Relaxed structures from a DFT study of these cases:
- an O vacancy with added H near the interface of amorphous HfO2 on amorphous In3GaZn2O8
- an O vacancy near the interface of amorphous HfO2 on amorphous In3GaZn2O8

They can include metastable forms and reference structures, such as a clean host or a free molecule. Learned potentials proposed many of the starting structures, and made any amorphous part.

A periodic cell (Ga10HHf40In30O159Zn20, charge +2, net moment 1 μB), relaxed in r2SCAN:
260
Lattice="11 0 0 0 11 0 0 0 26.6804" pbc="T T T"
O 4.383 5.725 0.336
In 1.74 9.235 0.275
O 5.095 10.967 0.502
Ga 0.843 4.059 0.731
O 3.493 8.246 0.734
In 9.633 1.805 0.929
O 10.504 5.357 0.876
Zn 5.074 1.832 1.085
O 0.435 7.741 1.122
O 7.008 5.271 1.418
Zn 6.918 7.365 1.431
O 7.422 9.645 1.494
O 8.869 7.32 1.593
In 9.639 9.364 1.783
O 0.601 2.587 1.899
O 0.725 10.171 1.914
In 1.886 0.924 2.015
O 1.96 5.041 1.95
In 4.867 9.495 1.977
In 3.667 6.493 2.107
In 8.895 5.219 2.304
Zn 7.234 0.367 2.363
O 9.263 0.376 2.441
O 3.588 2.121 2.447
Ga 0.756 6.427 2.414
O 6.438 2.244 2.466
Zn 5.915 4.096 2.452
O 9.169 3.163 2.731
O 5.395 7.592 2.759
O 3.137 10.383 2.977
Zn 3.027 3.781 3.266
O 2.129 7.294 3.35
O 4.598 5.01 3.481
O 10.523 5.848 3.64
O 5.763 10.67 3.587
In 1.564 9.213 3.752
Zn 4.235 0.842 3.881
Zn 7.76 2.441 3.892
O 10.3 9.058 3.898
In 0.01 3.353 3.957
O 7.907 5.58 4.214
O 0.743 1.237 4.257
In 9.97 0.114 4.464
In 5.772 6.571 4.645
In 9.242 7.335 4.592
O 8.005 0.654 4.827
O 1.85 3.955 4.759
O 7.299 8.058 4.872
In 6.637 9.889 5.341
O 3.543 1.282 5.585
O 7.005 3.072 5.59
O 9.78 3.603 5.631
Ga 8.069 4.605 5.818
O 3.869 6.972 5.77
O 1.885 9.372 5.859
In 2.602 5.315 6.124
In 1.564 0.981 6.231
O 6.333 5.48 6.324
O 10.603 0.032 6.509
O 10.014 7.731 6.481
O 4.831 9.691 6.567
Ga 3.381 8.51 6.653
In 7.651 1.401 6.778
Zn 5.426 3.57 6.768
Zn 0.197 9.167 6.898
Ga 4.329 0.43 7.028
O 7.574 10.335 7.17
O 3.731 4.19 7.427
O 1.028 5.552 7.448
O 5.665 1.559 7.501
O 8.819 5.132 7.53
In 10.701 3.927 7.552
O 0.803 2.16 7.905
Ga 9.247 6.919 7.889
O 2.797 0.286 8.025
O 8.948 2.233 8.109
Zn 6.314 6.074 8.11
O 7.626 7.448 8.539
O 2.94 8.133 8.458
In 10.239 0.604 8.601
O 6.204 3.969 8.621
O 0.319 9.746 8.815
Zn 1.437 6.732 8.957
In 7.141 9.421 8.979
Zn 2.172 1.993 9.266
In 8.121 3.82 9.32
O 10.436 7.03 9.324
Zn 5.782 1.852 9.485
In 4.198 4.479 9.473
In 2.293 9.886 9.602
O 10.146 4.294 9.781
O 5.429 6.186 9.832
O 8.97 10.073 9.815
O 3.991 2.445 9.877
O 6.284 0.047 10.037
O 2.716 5.893 10.231
Ga 10.38 8.823 10.316
In 4.057 7.567 10.539
O 10.066 1.341 10.597
O 1.978 0.614 10.724
O 7.294 2.479 10.696
Ga 9.775 5.944 10.815
O 1.212 8.238 10.827
O 6.132 8.638 10.775
O 1.663 3.165 11.061
In 8.161 0.616 11.186
O 8.03 5.133 11.155
O 3.689 9.498 11.174
O 9.077 7.656 11.343
In 6.951 6.873 11.429
In 10.664 3.115 11.523
Ga 5.381 10.262 11.576
Zn 0.484 0.444 11.874
In 3.437 1.944 11.89
In 2.058 4.969 12.017
O 3.988 4.078 12.136
O 10.81 5.259 12.216
O 10.606 9.773 12.212
O 5.319 1.053 12.337
Zn 7.088 3.538 12.27
O 4.963 6.865 12.521
O 7.564 10.345 12.727
In 1.179 8.435 12.894
In 8.957 8.798 13.149
O 10.694 1.682 13.157
O 7.77 1.975 13.299
Ga 4.773 5.214 13.3
O 2.482 1.028 13.526
O 2.102 6.537 13.476
O 5.099 9.942 13.607
O 7.43 7.466 13.688
H 8.544 2.195 13.831
O 6.366 4.429 13.758
O 1.233 3.971 13.941
Zn 5.63 8.137 13.904
O 10.522 7.602 13.986
Hf 6.368 0.533 14.166
Hf 0.127 5.697 14.321
Zn 3.331 10.465 14.304
Hf 1.178 2.113 14.662
O 2.232 8.817 14.692
Zn 9.866 0.602 14.825
O 5.094 1.971 15.072
O 4.148 5.29 15.057
O 9.395 5.23 15.198
O 8.132 0.174 15.306
Zn 7.884 6.552 15.313
Hf 3.037 7.014 15.409
O 0.56 10.964 15.367
O 10.365 2.397 15.608
Hf 5.708 3.884 15.72
O 4.83 7.988 15.658
O 1.283 6.048 15.986
O 2.424 2.412 16.225
O 7.425 2.699 16.248
O 5.896 10.838 16.182
O 3.134 10.734 16.288
O 6.767 5.419 16.438
Hf 9.185 3.697 16.541
Hf 1.4 9.774 16.684
Hf 4.343 1.225 16.868
O 7.655 7.916 16.887
Hf 7.751 0.81 17.235
Hf 5.807 8.944 17.154
O 2.545 7.864 17.333
O 10.786 8.204 17.348
O 4.669 3.403 17.355
O 0.118 4.163 17.568
O 9.491 10.684 17.627
Hf 1.989 3.325 17.92
Hf 0.861 6.564 17.934
O 9.188 2.109 18.189
O 8.687 4.771 18.151
O 5.958 1.269 18.321
Hf 9.031 8.772 18.278
Hf 7.045 6.035 18.361
O 5.358 7.418 18.433
O 4.521 9.907 18.503
O 7.232 9.995 18.458
O 1.279 10.69 18.466
O 3.34 1.884 18.677
O 2.25 5.152 18.797
O 0.845 2.151 19.091
Hf 10.458 0.564 19.225
Hf 10.076 3.703 19.446
O 6.003 4.805 19.37
Hf 5.234 2.998 19.465
O 8.35 7.211 19.462
Hf 3.693 8.168 19.451
O 10.717 5.881 19.556
O 1.537 7.672 19.716
O 10.049 9.45 19.927
Hf 5.917 10.728 20.016
Hf 2.493 0.677 20.106
O 6.823 2.415 20.503
O 4.512 1.029 20.719
O 9.81 1.956 20.676
O 8.698 4.518 20.683
O 3.651 6.586 20.72
O 2.706 9.707 20.725
Hf 1.56 5.73 20.754
O 5.083 9.05 20.901
O 0.608 0.177 20.994
O 0.491 3.974 21.048
O 4.278 3.69 21.152
Hf 9.302 6.353 21.155
Hf 0.694 9.073 21.203
O 7.37 10.633 21.33
O 2.28 1.912 21.721
O 0.136 6.967 21.888
Hf 7.516 3.461 21.984
Hf 0.282 2.109 22.112
O 8.031 7.607 22.081
Hf 4.44 5.48 22.271
O 6.444 5.181 22.389
O 2.285 5.612 22.608
Hf 3.913 9.121 22.62
Hf 4.154 2.137 22.662
Hf 8.21 9.521 22.66
O 1.972 8.559 22.817
O 10.23 9.383 22.768
O 4.208 0.018 23.108
O 8.898 5.36 23.056
O 6.208 2.337 23.225
O 8.946 2.592 23.241
O 4.83 7.364 23.284
O 4.064 4.026 23.648
O 0.6 0.652 23.715
O 0.464 3.235 23.811
Hf 7.286 6.577 23.815
Hf 1.374 6.876 23.879
O 8.639 10.911 24.219
O 7.292 8.637 24.264
O 3.217 1.806 24.548
Hf 9.751 4.192 24.536
Hf 7.544 1.678 24.659
Hf 10.511 10.226 24.696
O 6.147 0.171 24.906
O 10.951 5.892 24.905
O 3.759 9.181 24.856
O 5.775 5.774 24.99
O 2.821 6.302 25.088
O 0.597 8.486 25.243
Hf 4.141 0.103 25.266
Hf 1.194 1.865 25.271
O 8.049 3.499 25.441
O 8.429 6.24 25.482
Hf 3.874 4.299 25.619
Hf 4.519 7.368 25.608
Hf 7.285 9.888 26.097
O 10.868 0.526 26.196
O 10.608 3.088 26.18
O 9.293 9.13 26.216
O 2.18 3.484 26.275
Zn 6.766 4.646 26.3
O 5.295 3.115 26.356
Hf 10.044 7.089 26.361
O 2.408 0.295 26.516
O 7.956 0.943 26.598
O 6.072 8.264 26.561

A periodic cell (Ga10HHf40In30O159Zn20, charge +1), relaxed in r2SCAN:
260
Lattice="11 0 0 0 11 0 0 0 26.6804" pbc="T T T"
O 4.391 5.743 0.326
In 1.745 9.254 0.281
O 5.094 10.983 0.512
Ga 0.852 4.071 0.729
O 3.502 8.266 0.726
In 9.639 1.821 0.941
O 10.516 5.377 0.879
Zn 5.078 1.845 1.106
O 0.432 7.77 1.119
O 7.021 5.288 1.406
Zn 6.923 7.38 1.423
O 7.433 9.668 1.489
O 8.874 7.346 1.585
In 9.643 9.392 1.787
O 0.608 2.603 1.901
O 1.965 5.053 1.944
O 0.729 10.195 1.919
In 1.887 0.941 2.049
In 4.863 9.517 1.992
In 3.671 6.504 2.095
In 8.902 5.25 2.307
Zn 7.235 0.379 2.383
Ga 0.76 6.444 2.4
O 9.262 0.402 2.465
O 3.596 2.125 2.468
O 6.47 2.267 2.456
Zn 5.94 4.112 2.454
O 9.177 3.19 2.722
O 5.397 7.61 2.741
O 3.131 10.389 2.993
Zn 3.046 3.795 3.28
O 2.135 7.318 3.311
O 4.606 5.026 3.449
O 10.525 5.898 3.634
O 5.767 10.697 3.591
In 1.553 9.217 3.766
Zn 4.22 0.832 3.931
Zn 7.785 2.453 3.905
O 10.292 9.094 3.885
In 0.009 3.387 3.964
O 7.903 5.635 4.188
O 0.727 1.272 4.266
In 9.963 0.138 4.504
In 5.758 6.617 4.638
In 9.232 7.373 4.594
O 1.852 3.99 4.749
O 7.288 8.119 4.838
O 8.002 0.684 4.873
In 6.641 9.938 5.381
O 3.509 1.308 5.597
O 7.008 3.108 5.566
O 9.777 3.671 5.601
O 3.845 6.979 5.718
Ga 8.055 4.657 5.802
O 1.844 9.267 5.846
In 2.57 5.345 6.151
In 1.529 1.129 6.276
O 6.297 5.505 6.276
O 10.611 0.076 6.523
O 9.943 7.864 6.465
O 4.78 9.725 6.453
Ga 3.381 8.506 6.63
Zn 5.431 3.591 6.749
In 7.582 1.477 6.841
Zn 0.21 9.214 6.941
Ga 4.266 0.417 7.073
O 7.499 10.426 7.236
O 3.75 4.223 7.381
O 8.773 5.265 7.442
O 5.578 1.615 7.472
O 1.005 5.601 7.458
In 10.6 4.009 7.603
Ga 9.119 7.042 7.843
O 2.662 0.248 7.932
O 0.788 2.265 7.923
O 9.018 2.336 7.999
Zn 6.404 6.054 8.098
O 2.985 8.121 8.435
O 7.498 7.604 8.47
In 10.134 0.624 8.61
O 6.284 4.065 8.589
O 0.278 9.802 8.85
Zn 1.375 6.734 9.014
In 6.92 9.537 9.045
O 10.312 7.068 9.245
Zn 1.994 2.071 9.403
In 4.292 4.464 9.4
Zn 5.517 1.492 9.53
In 8.059 3.597 9.51
In 2.353 9.851 9.541
O 5.084 10.574 9.546
O 10.082 4.302 9.746
O 5.432 6.243 9.806
O 8.828 10.11 9.831
O 3.889 2.501 9.852
O 7.278 1.798 10.15
O 2.728 5.75 10.18
Ga 10.319 8.808 10.251
O 10.192 1.319 10.594
In 3.968 7.444 10.569
O 1.203 8.058 10.62
O 2.152 0.535 10.722
Ga 9.77 5.914 10.749
O 6.126 8.731 10.926
O 7.981 5.109 11.139
O 1.488 3.024 11.212
O 9.022 7.618 11.298
In 8.366 0.627 11.434
In 6.944 6.887 11.369
O 3.382 9.193 11.491
Ga 5.027 10.157 11.501
Zn 0.569 0.382 11.739
In 10.434 3.132 11.789
In 3.463 1.948 11.888
In 2.028 4.878 11.976
O 10.718 9.649 12.032
O 5.284 0.897 12.106
O 10.986 5.604 12.14
O 3.948 4.021 12.223
O 5.024 6.791 12.51
Zn 7.975 3.698 12.746
In 1.348 8.354 12.704
O 7.785 10.252 12.879
In 9.084 8.678 13.126
O 10.808 1.309 13.231
O 7.687 1.825 13.163
Ga 4.908 5.129 13.264
O 2.211 6.493 13.472
O 2.622 1.023 13.586
O 5.142 9.93 13.585
O 7.482 7.414 13.687
O 6.504 4.401 13.811
Zn 5.705 8.136 13.841
O 1.101 3.885 13.919
O 10.672 7.677 14.023
Hf 6.459 0.53 14.064
Hf 0.173 5.727 14.267
Zn 3.407 10.387 14.324
H 9.816 2.841 14.479
Hf 1.234 1.982 14.62
Zn 9.778 0.512 14.663
O 2.225 8.815 14.679
O 5.125 1.961 15.04
O 4.258 5.285 15.046
O 9.462 5.292 15.225
Zn 7.899 6.555 15.307
O 8.128 0.131 15.382
O 10.139 2.543 15.352
Hf 3.083 6.997 15.359
O 0.505 0.116 15.562
O 4.871 7.987 15.618
Hf 5.725 3.842 15.689
O 1.346 6.024 15.965
O 2.418 2.397 16.207
O 5.891 10.835 16.208
O 7.396 2.655 16.298
O 3.139 10.726 16.299
O 7.004 5.245 16.469
Hf 9.012 3.839 16.615
Hf 1.407 9.775 16.666
Hf 4.372 1.216 16.842
O 7.641 7.867 16.915
Hf 5.807 8.955 17.127
Hf 7.759 0.796 17.241
O 4.682 3.39 17.348
O 2.573 7.844 17.336
O 10.788 8.187 17.349
O 0.095 4.116 17.529
O 9.485 10.659 17.68
Hf 1.985 3.313 17.889
Hf 0.9 6.564 17.898
O 9.245 2.124 18.125
O 5.954 1.248 18.341
O 8.701 4.781 18.289
Hf 9.035 8.751 18.29
Hf 7.023 6.06 18.368
O 5.349 7.393 18.405
O 4.522 9.881 18.506
O 7.228 9.957 18.468
O 1.302 10.645 18.486
O 3.346 1.877 18.664
O 2.255 5.131 18.781
O 0.867 2.129 19.08
Hf 10.486 0.545 19.218
Hf 10.122 3.677 19.446
O 6.002 4.802 19.364
Hf 3.692 8.153 19.429
Hf 5.233 2.985 19.451
O 10.751 5.866 19.549
O 8.339 7.19 19.481
O 1.555 7.664 19.713
O 10.057 9.407 19.945
Hf 5.924 10.704 20.006
Hf 2.512 0.664 20.092
O 6.839 2.43 20.489
O 4.527 1.022 20.715
O 9.833 1.928 20.66
Hf 1.581 5.717 20.736
O 3.665 6.563 20.704
O 2.728 9.695 20.731
O 8.783 4.479 20.752
O 5.1 9.029 20.899
O 0.626 0.161 20.994
O 0.54 3.945 21.041
O 4.292 3.681 21.153
Hf 9.324 6.343 21.152
Hf 0.713 9.06 21.198
O 7.382 10.634 21.322
O 2.296 1.892 21.719
O 0.152 6.957 21.887
Hf 7.513 3.463 21.978
Hf 0.302 2.094 22.106
O 8.054 7.607 22.081
Hf 4.451 5.477 22.266
O 6.459 5.191 22.377
O 2.298 5.611 22.602
Hf 3.927 9.124 22.61
Hf 8.231 9.522 22.647
Hf 4.164 2.131 22.657
O 1.987 8.553 22.819
O 10.251 9.382 22.773
O 4.229 0.019 23.109
O 8.911 5.387 23.082
O 6.217 2.333 23.226
O 8.955 2.596 23.233
O 4.836 7.366 23.28
O 4.077 4.024 23.646
O 0.619 0.652 23.72
O 0.474 3.229 23.806
Hf 7.298 6.591 23.814
Hf 1.381 6.874 23.871
O 8.652 10.918 24.208
O 7.303 8.653 24.252
O 3.226 1.805 24.546
Hf 9.766 4.19 24.526
Hf 7.561 1.683 24.654
Hf 10.522 10.23 24.695
O 6.158 0.184 24.917
O 10.957 5.895 24.908
O 3.768 9.189 24.852
O 5.782 5.778 24.982
O 2.83 6.307 25.082
O 0.608 8.493 25.241
Hf 4.151 0.108 25.271
Hf 1.206 1.867 25.278
O 8.059 3.51 25.431
O 8.424 6.274 25.496
Hf 3.885 4.31 25.616
Hf 4.527 7.379 25.601
Hf 7.299 9.899 26.095
O 10.875 0.535 26.198
O 10.618 3.099 26.183
O 9.305 9.149 26.214
O 2.188 3.495 26.269
Zn 6.777 4.655 26.294
O 5.296 3.13 26.373
Hf 10.05 7.104 26.358
O 2.415 0.307 26.52
O 6.085 8.276 26.549
O 7.979 0.954 26.591

A periodic cell (Ga10HHf40In30O159Zn20, charge +1), relaxed in r2SCAN:
260
Lattice="11 0 0 0 11 0 0 0 26.6804" pbc="T T T"
O 4.373 5.719 0.323
In 1.74 9.233 0.279
O 5.093 10.958 0.487
Ga 0.828 4.06 0.728
O 3.498 8.242 0.721
O 10.476 5.342 0.842
In 9.617 1.804 0.929
Zn 5.077 1.823 1.093
O 0.445 7.717 1.101
O 7 5.265 1.406
Zn 6.911 7.358 1.423
O 7.412 9.651 1.484
O 8.864 7.319 1.551
In 9.636 9.357 1.783
O 0.587 2.581 1.878
O 1.95 5.04 1.942
O 0.724 10.156 1.906
In 4.864 9.498 1.982
In 1.867 0.922 2.051
In 3.671 6.486 2.104
In 8.89 5.224 2.297
Zn 7.243 0.349 2.419
O 9.266 0.368 2.434
O 3.585 2.117 2.445
Ga 0.765 6.435 2.422
O 6.444 2.236 2.46
Zn 5.93 4.091 2.476
O 9.164 3.166 2.713
O 5.399 7.59 2.742
O 3.137 10.381 2.976
Zn 3.031 3.777 3.275
O 2.141 7.298 3.344
O 4.596 5.011 3.476
O 10.517 5.852 3.625
O 5.759 10.659 3.597
In 1.569 9.213 3.775
Zn 4.239 0.843 3.886
Zn 7.769 2.454 3.893
O 10.3 9.046 3.887
In 0.009 3.352 3.951
O 0.758 1.233 4.234
O 7.896 5.583 4.2
In 9.979 0.105 4.465
In 5.769 6.582 4.648
In 9.244 7.335 4.612
O 8.008 0.66 4.815
O 1.848 3.959 4.76
O 7.299 8.062 4.87
In 6.644 9.892 5.361
O 3.562 1.286 5.593
O 6.998 3.083 5.582
O 9.772 3.616 5.616
Ga 8.063 4.618 5.815
O 3.881 6.984 5.774
O 1.907 9.375 5.878
In 2.611 5.324 6.126
In 1.577 0.999 6.228
O 6.336 5.491 6.329
O 10.623 0.041 6.503
O 10.016 7.756 6.494
O 4.854 9.697 6.604
Ga 3.402 8.516 6.676
In 7.661 1.418 6.772
Zn 5.427 3.576 6.774
Zn 0.221 9.175 6.915
Ga 4.344 0.44 7.046
O 7.608 10.35 7.176
O 3.732 4.194 7.436
O 1.032 5.577 7.442
O 5.682 1.57 7.514
In 10.712 3.941 7.529
O 8.826 5.15 7.523
O 0.817 2.177 7.9
Ga 9.258 6.932 7.901
O 2.811 0.301 8.042
O 8.96 2.26 8.098
Zn 6.32 6.087 8.114
O 2.965 8.15 8.487
In 10.242 0.614 8.585
O 6.211 3.979 8.627
O 7.639 7.45 8.575
O 0.336 9.764 8.826
Zn 1.456 6.744 8.956
In 7.147 9.437 8.977
Zn 2.197 2.002 9.255
In 8.132 3.84 9.318
O 10.456 7.057 9.331
Zn 5.812 1.877 9.497
In 4.203 4.486 9.481
In 2.306 9.91 9.628
O 10.162 4.338 9.757
O 5.445 6.191 9.845
O 8.975 10.076 9.823
O 4.016 2.446 9.886
O 6.3 0.066 10.051
O 2.734 5.914 10.24
Ga 10.396 8.846 10.322
In 4.073 7.591 10.535
O 10.075 1.348 10.569
O 1.975 0.641 10.742
O 7.327 2.502 10.711
Ga 9.803 5.975 10.822
O 1.227 8.26 10.847
O 6.135 8.651 10.773
O 1.705 3.206 11.031
In 8.175 0.626 11.188
O 8.07 5.142 11.182
O 3.703 9.521 11.21
In 10.697 3.149 11.438
In 6.975 6.887 11.401
O 9.093 7.674 11.356
Ga 5.406 10.275 11.59
Zn 0.456 0.48 11.882
In 3.446 1.945 11.89
In 2.085 4.987 12.025
O 4 4.076 12.147
O 10.853 5.295 12.213
O 10.614 9.796 12.22
Zn 7.237 3.538 12.322
O 5.336 1.068 12.361
O 4.993 6.868 12.529
O 7.554 10.34 12.726
In 1.189 8.464 12.91
O 10.717 1.835 13.084
In 8.971 8.824 13.157
O 7.881 1.93 13.31
Ga 4.834 5.203 13.275
O 2.485 1.025 13.532
O 2.11 6.544 13.488
H 8.807 1.903 13.616
O 5.126 9.953 13.636
O 7.453 7.477 13.698
O 6.407 4.405 13.776
Zn 5.651 8.144 13.905
O 1.237 3.986 14.003
O 10.535 7.626 14.011
Hf 6.398 0.551 14.162
Hf 0.14 5.708 14.31
Zn 3.346 10.469 14.287
Hf 1.104 2.088 14.603
O 2.286 8.8 14.693
O 4.172 5.284 15.03
O 5.104 1.991 15.068
O 9.407 5.197 15.181
Zn 7.896 6.534 15.294
O 0.656 10.874 15.342
O 8.087 0.147 15.372
Hf 3.058 6.99 15.39
Zn 9.904 0.337 15.518
O 10.368 2.27 15.697
Hf 5.699 3.898 15.722
O 4.846 7.976 15.666
O 1.298 6.056 15.99
O 2.398 2.365 16.203
O 5.866 10.865 16.21
O 7.4 2.709 16.288
O 3.177 10.706 16.296
O 6.758 5.442 16.429
Hf 9.196 3.669 16.516
Hf 1.496 9.721 16.717
Hf 4.312 1.255 16.842
O 7.654 7.933 16.887
Hf 5.803 8.954 17.148
Hf 7.667 0.841 17.277
O 4.621 3.426 17.345
O 2.564 7.856 17.341
O 10.787 8.195 17.361
O 0.105 4.154 17.546
O 9.505 10.698 17.564
Hf 1.979 3.31 17.879
Hf 0.862 6.549 17.932
O 8.684 4.753 18.116
O 9.158 2.092 18.215
O 5.904 1.282 18.335
Hf 7.053 6.035 18.348
Hf 9.03 8.77 18.265
O 5.374 7.423 18.438
O 4.524 9.889 18.522
O 7.241 10.023 18.475
O 1.283 10.679 18.466
O 3.319 1.89 18.676
O 2.24 5.134 18.786
O 0.825 2.146 19.069
Hf 10.45 0.567 19.227
O 5.993 4.809 19.343
Hf 10.068 3.697 19.432
O 8.37 7.209 19.442
Hf 5.204 3.015 19.466
O 10.713 5.865 19.544
Hf 3.704 8.154 19.461
O 1.537 7.662 19.713
O 10.035 9.478 19.908
Hf 5.895 10.725 20.029
Hf 2.483 0.678 20.107
O 6.801 2.429 20.494
O 4.495 1.03 20.722
O 9.803 1.95 20.675
O 8.677 4.514 20.651
Hf 1.558 5.713 20.746
O 3.652 6.566 20.713
O 2.702 9.705 20.722
O 5.08 9.041 20.916
O 0.602 0.175 20.988
O 0.474 3.968 21.043
O 4.258 3.697 21.15
Hf 9.302 6.338 21.151
Hf 0.69 9.068 21.194
O 7.352 10.637 21.337
O 2.266 1.916 21.717
O 0.131 6.962 21.872
Hf 7.512 3.462 21.978
Hf 0.268 2.107 22.12
O 8.031 7.597 22.063
Hf 4.432 5.484 22.284
O 6.436 5.178 22.376
O 2.275 5.608 22.6
Hf 3.901 9.125 22.628
Hf 8.207 9.513 22.649
Hf 4.141 2.139 22.663
O 1.961 8.558 22.807
O 10.23 9.375 22.751
O 8.891 5.341 23.03
O 4.192 0.023 23.105
O 6.199 2.336 23.207
O 8.947 2.586 23.226
O 4.817 7.364 23.278
O 4.056 4.024 23.646
O 0.594 0.65 23.71
O 0.46 3.236 23.806
Hf 7.283 6.572 23.808
Hf 1.367 6.875 23.877
O 7.292 8.631 24.244
O 8.639 10.906 24.194
O 3.211 1.811 24.545
Hf 9.742 4.19 24.537
Hf 7.541 1.667 24.642
Hf 10.505 10.218 24.693
O 3.758 9.18 24.847
O 6.142 0.165 24.887
O 10.946 5.887 24.886
O 5.771 5.77 24.977
O 2.816 6.3 25.074
O 0.595 8.482 25.232
Hf 4.133 0.105 25.268
Hf 1.184 1.855 25.278
O 8.024 3.499 25.411
O 8.435 6.225 25.451
Hf 3.86 4.289 25.62
Hf 4.516 7.364 25.608
Hf 7.278 9.892 26.096
O 10.858 0.512 26.188
O 10.59 3.071 26.162
O 9.284 9.127 26.197
O 5.277 3.1 26.347
O 2.158 3.489 26.263
Zn 6.745 4.627 26.298
Hf 10.04 7.086 26.354
O 2.399 0.294 26.501
O 6.082 8.251 26.536
O 7.958 0.941 26.567
